Relaxed point defects in MgSi3LiAlAs6 (P21)

Each is one defect in a periodic cell, named by the atoms that it adds and removes. Nearby atoms may have rearranged, and its site needn't be the most stable one. Unless it was free, the lattice is the bulk crystal's, which may come from another functional.

Al in place of one As atom (Al9As47Li8Mg8Si24, charge -1, atomic moments summing to 0.3 μB), relaxed in r2SCAN:
96
Lattice="-11.4742 0 0.0005 -5.7371 10.8268 0.0003 -0.0082 0 -17.1908" pbc="T T T"
As -8.397 4.035 -17.18
As -2.655 4.043 -17.177
As -11.491 1.319 -16.95
As -5.763 1.328 -16.948
Mg -10.032 5.407 -15.756
Mg -4.293 5.42 -15.769
Si -7.198 2.675 -15.669
Si -1.446 2.678 -15.677
Mg -12.894 8.115 -15.709
Mg -7.195 8.086 -15.74
Si -15.819 10.772 -15.681
Si -10.082 10.786 -15.678
As -8.629 1.296 -14.369
As -2.899 1.326 -14.385
As -11.592 4.027 -14.226
As -5.877 4.061 -14.24
As -11.313 9.483 -14.196
As -5.609 9.454 -14.241
As -14.39 6.744 -14.077
As -8.674 6.752 -14.054
Li -7.19 10.78 -12.897
Al -10.034 2.646 -12.818
Al -4.295 2.702 -12.841
Si -12.928 5.414 -12.812
Si -7.23 5.401 -12.804
Si -4.369 8.098 -12.792
Li -12.916 10.776 -12.843
Si -10.074 8.13 -12.731
As -5.799 6.72 -11.471
As -11.558 6.764 -11.455
As -11.513 1.287 -11.363
As -5.732 1.331 -11.392
As -8.528 4.034 -11.401
As -2.751 4.046 -11.42
As -14.481 9.453 -11.438
As -8.678 9.498 -11.397
Li -4.345 5.328 -10.056
Si -4.303 0.057 -10.003
Si -7.162 2.649 -10.03
Si -12.861 2.706 -10.01
Li -10.036 5.446 -10.031
Al -7.224 8.098 -9.953
Si -15.815 10.779 -10.035
Al -13.034 8.139 -9.93
As -8.613 1.27 -8.732
As -2.795 1.324 -8.732
As -5.819 4.001 -8.619
As -11.537 4.097 -8.622
Al -11.321 9.421 -8.609
As -5.648 9.451 -8.571
As -14.418 6.616 -8.516
As -8.59 6.664 -8.46
Al -4.249 2.644 -7.243
Al -10.029 2.673 -7.246
Si -7.15 5.323 -7.189
Si -12.914 5.372 -7.18
Si -4.333 8.007 -7.197
Li -7.211 10.756 -7.181
Si -10.024 8.037 -7.126
Li -13.063 10.798 -7.139
As -5.682 1.213 -5.791
As -8.512 4 -5.798
As -2.782 4.023 -5.789
As -11.437 6.605 -5.804
As -5.711 6.631 -5.833
As -14.455 9.356 -5.787
As -11.446 1.271 -5.747
As -8.637 9.359 -5.732
Si -7.121 2.626 -4.457
Si -1.408 2.652 -4.426
Al -12.897 8.003 -4.384
Si -9.985 10.742 -4.414
Si -15.754 10.753 -4.414
Li -10.015 5.276 -4.29
Li -4.273 5.327 -4.303
Al -7.145 8.007 -4.333
As -8.567 1.281 -3.162
As -2.858 1.309 -3.138
As -11.638 3.998 -2.967
As -5.901 4.016 -3.002
As -11.354 9.412 -2.986
As -5.61 9.417 -2.954
As -14.316 6.699 -2.807
As -8.588 6.683 -2.808
Mg -10.024 2.651 -1.477
Mg -4.309 2.688 -1.469
Si -12.866 5.345 -1.51
Si -7.133 5.334 -1.519
Si -15.738 8.083 -1.509
Si -10.017 8.078 -1.521
Mg -1.447 -0.001 -1.446
Mg -12.904 10.812 -1.449
As -5.722 6.732 -0.259
As -11.458 6.736 -0.245
As -14.545 9.464 -0.011
As -8.829 9.469 -0.025

Al in place of one Li atom (Al9As48Li7Mg8Si24, charge +2), loosely relaxed in r2SCAN:
96
Lattice="-11.4742 0 0.0005 -5.7371 10.8268 0.0003 -0.0082 0 -17.1908" pbc="T T T"
As -8.376 4.029 -17.182
As -2.667 4.041 -17.166
As -14.599 9.466 -17.172
As -11.512 1.345 -16.959
As -5.722 1.322 -16.914
Mg -10.024 5.406 -15.794
Mg -4.302 5.409 -15.763
Mg -7.198 8.05 -15.797
Si -10.091 0.01 -15.696
Si -12.895 2.71 -15.678
Si -7.183 2.671 -15.671
Mg -12.898 8.113 -15.735
Si -10.063 10.726 -15.688
As -8.629 1.303 -14.368
As -2.88 1.309 -14.348
As -5.848 4.014 -14.216
As -11.591 4.057 -14.217
As -5.608 9.437 -14.221
As -11.296 9.457 -14.193
As -8.613 6.704 -14.082
As -14.39 6.754 -14.073
Al -10.011 2.684 -12.854
Li -12.917 10.765 -12.891
Al -7.156 10.769 -12.861
Al -4.324 2.665 -12.767
Si -12.944 5.412 -12.798
Si -7.198 5.359 -12.792
Si -10.046 8.06 -12.818
Si -4.326 8.069 -12.719
As -11.488 6.717 -11.465
As -5.764 6.676 -11.451
As -8.506 4.004 -11.389
As -2.775 4.036 -11.402
As -8.651 9.436 -11.395
As -14.417 9.466 -11.417
As -11.49 1.293 -11.342
As -5.773 1.253 -11.346
Si -7.173 2.63 -9.984
Si -1.474 2.672 -9.977
Li -4.306 5.344 -9.991
Li -10.044 5.35 -10.024
Al -12.916 8.095 -9.971
Si -15.78 10.731 -9.995
Si -10.035 10.823 -10.005
Al -7.14 8.046 -9.926
As -8.637 1.269 -8.695
As -2.86 1.277 -8.664
As -11.57 4.042 -8.625
As -5.845 4.029 -8.613
As -11.341 9.45 -8.611
As -5.648 9.453 -8.553
As -14.353 6.689 -8.525
As -8.628 6.67 -8.517
Al -10.048 2.672 -7.198
Al -4.312 2.681 -7.19
Si -7.189 5.347 -7.182
Si -12.922 5.365 -7.194
Si -10.043 8.048 -7.189
Si -4.302 8.041 -7.179
Li -12.917 10.749 -7.21
Li -7.181 10.767 -7.152
As -11.461 6.669 -5.865
As -5.727 6.66 -5.862
As -8.548 4.038 -5.779
As -2.799 4.052 -5.789
As -14.435 9.41 -5.793
As -8.713 9.412 -5.789
As -11.457 1.287 -5.718
As -5.737 1.277 -5.742
Si -7.162 2.663 -4.422
Si -1.429 2.675 -4.423
Al -12.917 8.039 -4.373
Al -7.18 8.04 -4.38
Si -15.749 10.783 -4.399
Si -10.034 10.786 -4.406
Li -10.048 5.357 -4.311
Li -4.299 5.362 -4.31
As -8.579 1.301 -3.123
As -2.867 1.319 -3.145
As -11.657 4.046 -2.99
As -5.904 4.037 -3.002
As -11.37 9.432 -2.973
As -5.625 9.433 -2.981
As -14.331 6.717 -2.806
As -8.589 6.706 -2.822
Mg -1.452 0.012 -1.471
Mg -10.041 2.703 -1.496
Mg -4.317 2.688 -1.482
Si -12.88 5.364 -1.509
Si -7.136 5.351 -1.528
Si -15.764 8.098 -1.526
Si -10.028 8.08 -1.54
Mg -12.916 10.823 -1.41
As -5.707 6.722 -0.265
As -11.461 6.745 -0.248
As -8.813 9.458 -0.041

Si in place of one Li atom (Al8As48Li7Mg8Si25, charge +3), loosely relaxed in r2SCAN:
96
Lattice="-11.4742 0 0.0005 -5.7371 10.8268 0.0003 -0.0082 0 -17.1908" pbc="T T T"
As -8.363 4.019 -17.186
As -2.677 4.029 -17.152
As -14.63 9.465 -17.137
As -11.515 1.361 -16.975
As -5.683 1.322 -16.884
Mg -10.016 5.399 -15.813
Mg -4.305 5.408 -15.764
Mg -7.216 8.04 -15.814
Si -10.104 0.053 -15.695
Si -12.871 2.719 -15.675
Si -7.173 2.668 -15.67
Mg -12.898 8.113 -15.742
Si -10.048 10.682 -15.685
As -8.626 1.308 -14.363
As -2.858 1.291 -14.316
As -5.838 4.005 -14.216
As -11.595 4.081 -14.218
As -11.295 9.447 -14.189
As -5.651 9.469 -14.195
As -8.598 6.685 -14.092
As -14.407 6.774 -14.082
Al -10.012 2.699 -12.88
Li -12.92 10.757 -12.896
Si -7.156 10.781 -12.857
Si -7.195 5.342 -12.79
Si -12.949 5.437 -12.8
Si -10.027 8.053 -12.847
Al -4.329 2.677 -12.736
Si -4.338 8.061 -12.69
As -11.474 6.73 -11.467
As -5.781 1.25 -11.352
As -11.52 1.275 -11.37
As -8.515 3.995 -11.387
As -2.775 4.056 -11.4
As -5.769 6.659 -11.439
As -14.42 9.465 -11.419
As -8.609 9.462 -11.412
Si -4.29 0.028 -10.009
Si -7.18 2.627 -9.984
Si -1.499 2.684 -9.971
Li -4.307 5.339 -9.974
Li -10.045 5.351 -10.028
Al -12.911 8.095 -9.973
Si -15.79 10.703 -9.996
Al -7.112 8.036 -9.905
As -8.673 1.278 -8.72
As -2.86 1.285 -8.656
As -11.562 4.037 -8.635
As -5.856 4.025 -8.614
As -11.308 9.442 -8.644
As -14.351 6.694 -8.531
As -8.637 6.673 -8.525
As -5.647 9.45 -8.537
Al -10.059 2.67 -7.186
Al -4.324 2.687 -7.179
Si -12.924 5.363 -7.203
Si -7.193 5.35 -7.184
Si -4.294 8.034 -7.167
Si -10.035 8.05 -7.184
Li -12.919 10.745 -7.244
Li -7.183 10.772 -7.142
As -11.459 6.667 -5.877
As -5.728 6.655 -5.86
As -8.551 4.037 -5.781
As -2.799 4.055 -5.792
As -14.427 9.41 -5.793
As -8.712 9.412 -5.784
As -11.457 1.285 -5.709
As -5.746 1.269 -5.747
Si -7.163 2.658 -4.422
Si -1.432 2.677 -4.423
Al -12.916 8.032 -4.372
Al -7.179 8.036 -4.377
Si -15.74 10.783 -4.395
Si -10.044 10.781 -4.407
Li -10.051 5.358 -4.314
Li -4.294 5.366 -4.306
As -2.876 1.321 -3.155
As -8.568 1.292 -3.112
As -5.9 4.036 -3.008
As -11.664 4.051 -2.99
As -11.38 9.43 -2.968
As -5.621 9.432 -2.985
As -14.331 6.718 -2.793
As -8.588 6.699 -2.821
Si -10.031 8.074 -1.55
Mg -1.452 0.019 -1.491
Mg -10.031 2.715 -1.516
Mg -4.317 2.686 -1.491
Si -7.129 5.35 -1.531
Si -12.882 5.359 -1.499
Si -4.296 8.1 -1.524
Mg -12.911 10.819 -1.378
As -5.705 6.723 -0.26
As -11.46 6.746 -0.246
As -8.804 9.452 -0.058

Si in place of one Li atom (Al8As48Li7Mg8Si25, charge +2, atomic moments summing to 0.4 μB), relaxed in r2SCAN:
96
Lattice="-11.4742 0 0.0005 -5.7371 10.8268 0.0003 -0.0082 0 -17.1908" pbc="T T T"
As -8.399 4.038 -17.188
As -2.696 4.05 -17.16
As -14.655 9.453 -17.127
As -5.806 1.315 -16.985
As -11.531 1.362 -16.962
Mg -10.053 5.392 -15.794
Mg -4.317 5.432 -15.753
Mg -7.238 8.071 -15.787
Si -10.145 10.729 -15.766
Si -10.134 0.037 -15.671
Si -7.206 2.669 -15.691
Si -1.459 2.706 -15.681
Mg -12.916 8.107 -15.725
As -8.639 1.304 -14.363
As -2.958 1.268 -14.434
As -11.609 4.033 -14.213
As -5.849 3.998 -14.229
As -11.306 9.46 -14.21
As -5.677 9.475 -14.155
As -8.613 6.676 -14.092
As -14.409 6.768 -14.053
Si -10.021 8.079 -12.855
Li -12.918 10.759 -12.891
Si -1.395 0.072 -12.836
Al -4.319 2.647 -12.797
Al -10.021 2.668 -12.837
Si -7.197 5.336 -12.793
Si -12.946 5.407 -12.796
Si -4.344 8.088 -12.681
As -11.466 6.727 -11.484
As -5.762 1.254 -11.351
As -8.508 3.987 -11.379
As -2.763 4.001 -11.408
As -5.763 6.657 -11.444
As -14.403 9.469 -11.392
As -8.577 9.468 -11.444
As -11.401 1.241 -11.247
Si -4.26 0.012 -10.035
Si -7.153 2.628 -9.97
Si -1.446 2.657 -9.973
Li -4.277 5.33 -9.998
Li -10.03 5.368 -10.03
Al -12.892 8.087 -9.984
Al -7.101 8.058 -9.927
Si -15.694 10.726 -9.901
As -2.849 1.279 -8.665
As -11.29 9.441 -8.656
As -8.547 1.267 -8.614
As -11.541 4.035 -8.636
As -5.824 4.038 -8.615
As -14.334 6.687 -8.533
As -8.609 6.684 -8.521
As -5.619 9.443 -8.528
Al -10.025 2.673 -7.19
Al -4.304 2.684 -7.19
Si -12.903 5.359 -7.208
Si -7.173 5.352 -7.187
Si -4.29 8.021 -7.17
Si -10.023 8.054 -7.194
Li -12.847 10.692 -7.185
Li -7.18 10.758 -7.156
As -11.453 6.676 -5.879
As -8.54 4.054 -5.777
As -2.787 4.058 -5.798
As -5.719 6.652 -5.85
As -14.434 9.403 -5.793
As -8.709 9.418 -5.782
As -11.463 1.291 -5.733
As -5.725 1.282 -5.733
Si -7.16 2.668 -4.422
Si -1.428 2.678 -4.425
Al -12.917 8.035 -4.375
Al -7.182 8.037 -4.379
Si -15.757 10.785 -4.413
Si -10.032 10.787 -4.394
Li -10.055 5.36 -4.317
Li -4.289 5.356 -4.305
As -8.596 1.305 -3.139
As -2.867 1.328 -3.141
As -5.91 4.047 -3
As -11.667 4.056 -2.99
As -11.381 9.429 -2.973
As -5.63 9.437 -2.987
As -14.34 6.728 -2.799
As -8.599 6.701 -2.831
Mg -1.457 0.01 -1.473
Mg -10.049 2.707 -1.505
Mg -4.335 2.688 -1.483
Si -12.898 5.364 -1.505
Si -7.151 5.355 -1.527
Si -10.038 8.073 -1.549
Si -4.311 8.099 -1.52
Mg -12.99 10.779 -1.428
As -5.734 6.738 -0.257
As -11.478 6.749 -0.248
As -8.839 9.46 -0.062

Si in place of one Mg atom (Al8As48Li8Mg7Si25, charge +2), relaxed in r2SCAN:
96
Lattice="-11.4742 0 0.0005 -5.7371 10.8268 0.0003 -0.0082 0 -17.1908" pbc="T T T"
As -2.648 4.03 -17.176
As -8.505 4.091 -17.094
As -11.477 1.289 -16.966
As -5.799 1.376 -16.959
Mg -4.3 5.396 -15.769
Mg -7.147 8.169 -15.774
Si -4.348 0.021 -15.687
Si -1.424 2.664 -15.732
Si -10.013 5.385 -15.735
Mg -12.92 8.154 -15.669
Si -15.812 10.754 -15.679
Si -7.222 2.662 -15.605
As -8.633 1.258 -14.351
As -2.864 1.335 -14.378
As -11.492 4.063 -14.294
As -5.855 4.012 -14.224
As -8.697 6.69 -14.194
As -11.314 9.532 -14.21
As -5.575 9.458 -14.194
As -14.385 6.728 -14.088
Li -7.179 10.778 -12.891
Al -9.986 2.603 -12.785
Al -4.284 2.639 -12.81
Si -7.234 5.32 -12.833
Si -12.907 5.438 -12.834
Si -10.107 8.116 -12.806
Si -4.329 8.082 -12.774
Li -12.926 10.762 -12.838
As -2.69 3.998 -11.473
As -11.486 6.72 -11.482
As -5.845 6.711 -11.538
As -11.505 1.255 -11.353
As -5.754 1.267 -11.355
As -8.515 4.002 -11.385
As -14.429 9.437 -11.404
As -8.665 9.44 -11.449
Li -4.313 5.341 -10.109
Si -7.147 2.63 -9.983
Si -1.409 2.639 -9.995
Li -10.046 5.36 -10.01
Al -12.931 8.087 -9.961
Al -7.203 8.081 -9.97
Si -15.782 10.767 -10.01
Si -10.04 10.764 -10.039
As -8.601 1.261 -8.686
As -2.859 1.257 -8.708
As -11.577 4.043 -8.611
As -5.814 4.035 -8.621
As -5.652 9.444 -8.58
As -11.369 9.453 -8.591
As -14.376 6.661 -8.539
As -8.611 6.672 -8.508
Al -4.293 2.648 -7.213
Al -10.031 2.672 -7.218
Si -12.941 5.353 -7.193
Si -7.162 5.352 -7.187
Si -10.052 8.042 -7.2
Si -4.312 8.036 -7.198
Li -12.906 10.762 -7.173
Li -7.186 10.762 -7.174
As -11.472 6.662 -5.875
As -8.534 4.047 -5.793
As -2.821 4.042 -5.777
As -5.703 6.645 -5.841
As -14.433 9.398 -5.795
As -8.718 9.408 -5.788
As -11.454 1.284 -5.733
As -5.723 1.281 -5.698
Si -7.18 2.675 -4.419
Si -1.426 2.67 -4.436
Al -12.902 8.032 -4.382
Al -7.17 8.043 -4.4
Si -15.754 10.773 -4.411
Si -10.016 10.771 -4.373
Li -10.035 5.372 -4.335
Li -4.296 5.339 -4.21
As -8.589 1.303 -3.132
As -2.848 1.322 -3.126
As -11.618 4.042 -3.01
As -5.605 9.403 -2.985
As -5.998 4.028 -2.894
As -11.37 9.402 -2.934
As -8.612 6.737 -2.814
As -14.233 6.715 -2.735
Mg -10.083 2.655 -1.501
Mg -4.312 2.693 -1.478
Si -12.821 5.294 -1.473
Si -7.186 5.44 -1.485
Si -15.74 8.081 -1.516
Si -9.972 8.106 -1.472
Mg -7.162 10.819 -1.482
Mg -7.188 0.001 -1.445
As -5.717 6.752 -0.231
As -11.381 6.68 -0.096
As -14.549 9.455 -0.019
As -8.823 9.533 -0.01

Si in place of one Mg atom (Al8As48Li8Mg7Si25, charge +1, atomic moments summing to 0.4 μB), relaxed in r2SCAN:
96
Lattice="-11.4742 0 0.0005 -5.7371 10.8268 0.0003 -0.0082 0 -17.1908" pbc="T T T"
As -11.48 1.28 -16.972
As -8.547 4.136 -17.043
As -5.815 1.381 -16.937
Mg -4.293 5.398 -15.768
Si -4.354 0.008 -15.686
Si -12.886 2.689 -15.747
Si -10.016 5.512 -15.682
Mg -12.864 8.1 -15.731
Mg -7.183 8.14 -15.733
Si -15.809 10.743 -15.68
Si -7.237 2.701 -15.591
As -8.629 1.259 -14.351
As -2.85 1.336 -14.399
As -11.467 4.067 -14.307
As -5.837 4.02 -14.198
As -5.569 9.444 -14.188
As -11.293 9.485 -14.21
As -8.596 6.633 -14.071
As -14.357 6.734 -14.094
Li -12.893 10.762 -12.859
Li -7.16 10.796 -12.893
Al -9.974 2.628 -12.801
Al -4.264 2.633 -12.824
Si -12.882 5.425 -12.849
Si -10.051 8.088 -12.801
Si -4.295 8.084 -12.763
Si -7.131 5.342 -12.727
As -2.674 3.994 -11.479
As -11.474 6.716 -11.485
As -5.73 1.261 -11.354
As -8.479 3.99 -11.37
As -5.71 6.706 -11.43
As -8.637 9.437 -11.446
As -14.397 9.457 -11.407
As -11.477 1.268 -11.346
Si -12.87 2.642 -9.998
Si -7.138 2.615 -9.979
Li -10.038 5.348 -10.024
Li -4.24 5.291 -10.046
Al -12.915 8.087 -9.973
Al -7.167 8.081 -9.969
Si -15.764 10.769 -10.01
Si -10.016 10.756 -10.041
As -8.591 1.255 -8.674
As -2.852 1.265 -8.708
As -11.568 4.047 -8.606
As -5.819 4.029 -8.617
As -11.359 9.454 -8.595
As -5.641 9.46 -8.575
As -14.352 6.675 -8.523
As -8.615 6.679 -8.526
Al -10.029 2.669 -7.217
Al -4.295 2.652 -7.217
Si -12.928 5.357 -7.183
Si -7.175 5.357 -7.2
Si -10.052 8.041 -7.202
Si -4.312 8.043 -7.199
Li -12.901 10.753 -7.172
Li -7.196 10.755 -7.178
As -11.468 6.67 -5.859
As -5.723 6.655 -5.857
As -11.463 1.275 -5.75
As -2.82 4.038 -5.787
As -8.54 4.054 -5.793
As -14.448 9.414 -5.795
As -8.73 9.41 -5.787
As -5.736 1.296 -5.706
Si -1.439 2.651 -4.45
Si -7.195 2.678 -4.409
Al -12.933 8.038 -4.384
Al -7.181 8.046 -4.394
Si -15.77 10.784 -4.406
Si -10.042 10.775 -4.382
Li -4.377 5.284 -4.266
Li -10.044 5.361 -4.321
As -8.62 1.325 -3.12
As -2.873 1.319 -3.131
As -11.664 4.03 -3.036
As -5.631 9.422 -2.986
As -6.028 4.026 -2.874
As -11.396 9.417 -2.946
As -14.367 6.705 -2.849
As -8.623 6.745 -2.82
Si -12.918 5.331 -1.582
Mg -10.106 2.71 -1.475
Mg -4.332 2.686 -1.465
Si -7.223 5.442 -1.461
Si -10.033 8.09 -1.497
Si -4.297 8.08 -1.532
Mg -7.197 10.815 -1.467
Mg -7.208 0.018 -1.432
As -11.442 6.62 -0.231
As -5.737 6.755 -0.223
As -2.646 4.042 -0.016
As -14.551 9.429 -0.021
As -8.853 9.496 -0.016

Al in place of one Mg atom (Al17As96Li16Mg15Si48, charge +1), relaxed in r2SCAN:
192
Lattice="11.4742 -10.8268 -0.0005 11.4742 10.8268 -0.0005 0.0082 0 17.1908" pbc="T T T"
As 8.821 -6.789 0.02
As 8.827 4.059 0.015
As 14.566 4.057 0.016
As 14.494 -6.753 0.068
As 11.463 -9.526 0.242
As 5.694 1.341 0.238
As 11.454 1.347 0.245
As 17.204 1.34 0.258
Mg 7.178 -5.415 1.439
Mg 15.821 -2.67 1.448
Mg 7.188 5.414 1.435
Mg 12.921 5.417 1.436
Si 10.034 -8.161 1.491
Al 12.941 -5.426 1.456
Mg 4.319 -2.731 1.465
Mg 10.032 -2.683 1.48
Si 1.402 -0.077 1.512
Si 7.125 -0.033 1.515
Si 12.876 -0.013 1.514
Si 18.63 -0.038 1.507
Si 10.02 2.692 1.523
Si 15.76 2.691 1.523
Mg 10.058 8.098 1.463
Si 4.27 2.666 1.557
As 2.85 1.271 2.823
As 8.582 1.312 2.808
As 14.329 1.319 2.821
As 20.089 1.307 2.825
As 11.423 -6.786 2.923
As 14.293 -4.104 3.049
As 5.905 -1.369 2.984
As 11.636 -1.337 2.98
As 17.397 -1.342 3
As 5.633 4.008 2.972
As 11.361 4.027 2.977
As 17.101 4.025 2.979
As 11.646 9.446 2.994
As 8.585 -4.084 3.117
As 8.589 6.725 3.127
As 14.328 6.727 3.129
Li 4.31 -0.066 4.319
Li 21.515 -0.071 4.312
Li 10.026 -0.038 4.308
Li 15.781 -0.034 4.308
Al 12.948 -8.211 4.382
Si 15.735 -5.481 4.362
Si 10.046 -5.412 4.364
Si 7.159 -2.728 4.424
Si 12.865 -2.725 4.397
Si 18.641 -2.734 4.41
Al 7.195 2.628 4.394
Al 12.919 2.647 4.381
Al 18.66 2.638 4.368
Si 10.021 5.378 4.402
Si 15.759 5.381 4.403
Si 12.901 8.08 4.424
As 8.766 -6.83 5.736
As 5.727 -4.121 5.731
As 11.463 -4.112 5.721
As 17.141 -4.108 5.67
As 11.458 6.7 5.733
As 11.458 -9.57 5.84
As 14.446 -6.826 5.791
As 2.807 -1.375 5.782
As 8.542 -1.361 5.784
As 14.282 -1.375 5.752
As 20.012 -1.375 5.788
As 11.454 1.265 5.844
As 8.714 4.008 5.802
As 14.455 4.007 5.797
As 5.723 1.255 5.857
As 17.207 1.266 5.852
Li 7.206 -5.498 7.138
Li 7.146 5.372 7.136
Si 10.064 -8.19 7.19
Li 12.914 -5.472 7.167
Al 4.303 -2.738 7.221
Al 10.028 -2.732 7.221
Al 15.762 -2.737 7.208
Si 1.45 -0.053 7.177
Si 7.184 -0.049 7.193
Si 12.919 -0.047 7.162
Si 18.657 -0.048 7.184
Si 4.321 2.632 7.202
Si 10.052 2.633 7.204
Si 15.793 2.636 7.196
Li 12.913 5.345 7.179
Al 10.037 8.085 7.219
As 2.876 1.271 8.515
As 8.619 1.266 8.526
As 14.36 1.256 8.509
As 20.095 1.279 8.511
As 11.381 -6.782 8.573
As 5.843 -1.369 8.623
As 11.59 -1.372 8.601
As 17.313 -1.378 8.608
As 5.646 4.048 8.573
As 11.376 4.033 8.587
As 17.125 4.047 8.567
As 11.58 9.46 8.611
As 8.598 -4.154 8.669
As 14.338 -4.146 8.671
As 8.592 6.672 8.663
As 14.343 6.681 8.675
Al 12.92 -8.149 9.976
Si 10.04 -5.463 10.005
Si 15.776 -5.463 10.006
Si 7.167 -2.784 9.996
Si 12.903 -2.78 9.993
Si 18.643 -2.783 9.99
Li 4.306 -0.054 10.023
Li 10.048 -0.074 10.018
Li 15.776 -0.073 10.02
Li 21.518 -0.056 10.014
Al 7.187 2.68 9.98
Al 12.921 2.657 9.979
Al 18.657 2.68 9.977
Si 10.032 5.363 10.006
Si 15.783 5.362 10.005
Si 12.906 8.051 9.992
As 5.77 -4.166 11.346
As 11.495 -4.153 11.338
As 17.235 -4.161 11.34
As 11.491 6.675 11.332
As 8.683 -6.777 11.413
As 14.416 -6.779 11.409
As 2.773 -1.408 11.397
As 8.514 -1.421 11.403
As 14.231 -1.41 11.409
As 19.981 -1.408 11.389
As 14.421 4.038 11.397
As 8.673 4.053 11.417
As 11.505 -9.536 11.467
As 5.763 1.298 11.474
As 11.494 1.276 11.478
As 17.236 1.287 11.459
Si 10.059 -8.155 12.771
Al 4.3 -2.788 12.808
Al 10.047 -2.782 12.822
Al 15.779 -2.771 12.805
Si 1.463 -0.043 12.798
Si 7.204 -0.04 12.795
Si 12.939 -0.037 12.821
Si 18.676 -0.036 12.786
Si 4.311 2.676 12.779
Si 10.056 2.679 12.773
Si 15.797 2.675 12.765
Al 10.031 8.045 12.807
Li 12.92 -5.459 12.878
Li 7.217 -5.444 12.913
Li 7.147 5.337 12.911
Li 12.92 5.359 12.868
As 2.902 1.304 14.072
As 8.62 1.327 14.063
As 14.372 1.326 14.074
As 20.107 1.314 14.063
As 11.327 -6.784 14.202
As 5.867 -1.41 14.21
As 17.33 -1.388 14.214
As 11.309 4.054 14.196
As 17.05 4.054 14.191
As 11.595 9.423 14.212
As 11.588 -1.407 14.253
As 5.519 4.038 14.267
As 8.693 -4.104 14.44
As 14.355 -4.094 14.382
As 8.621 6.712 14.373
As 14.368 6.709 14.372
Mg 12.889 -8.164 15.714
Si 10.118 -5.499 15.718
Si 15.786 -5.415 15.707
Si 7.203 -2.733 15.683
Si 12.963 -2.726 15.71
Si 18.673 -2.728 15.665
Mg 4.305 -0.028 15.747
Mg 21.508 -0.017 15.74
Mg 7.17 2.701 15.735
Mg 12.903 2.711 15.723
Mg 18.63 2.691 15.71
Si 10.081 5.371 15.674
Si 15.821 5.365 15.675
Si 12.935 8.083 15.667
Mg 10.03 0.029 15.751
Mg 15.791 0.023 15.75
As 5.768 -4.09 16.943
As 11.5 6.739 16.94
As 11.552 -4.122 17.043
As 17.238 -4.073 16.955
As 2.662 -1.376 17.173
As 19.875 -1.367 17.176
As 8.39 -1.336 17.168
As 14.143 -1.326 17.187
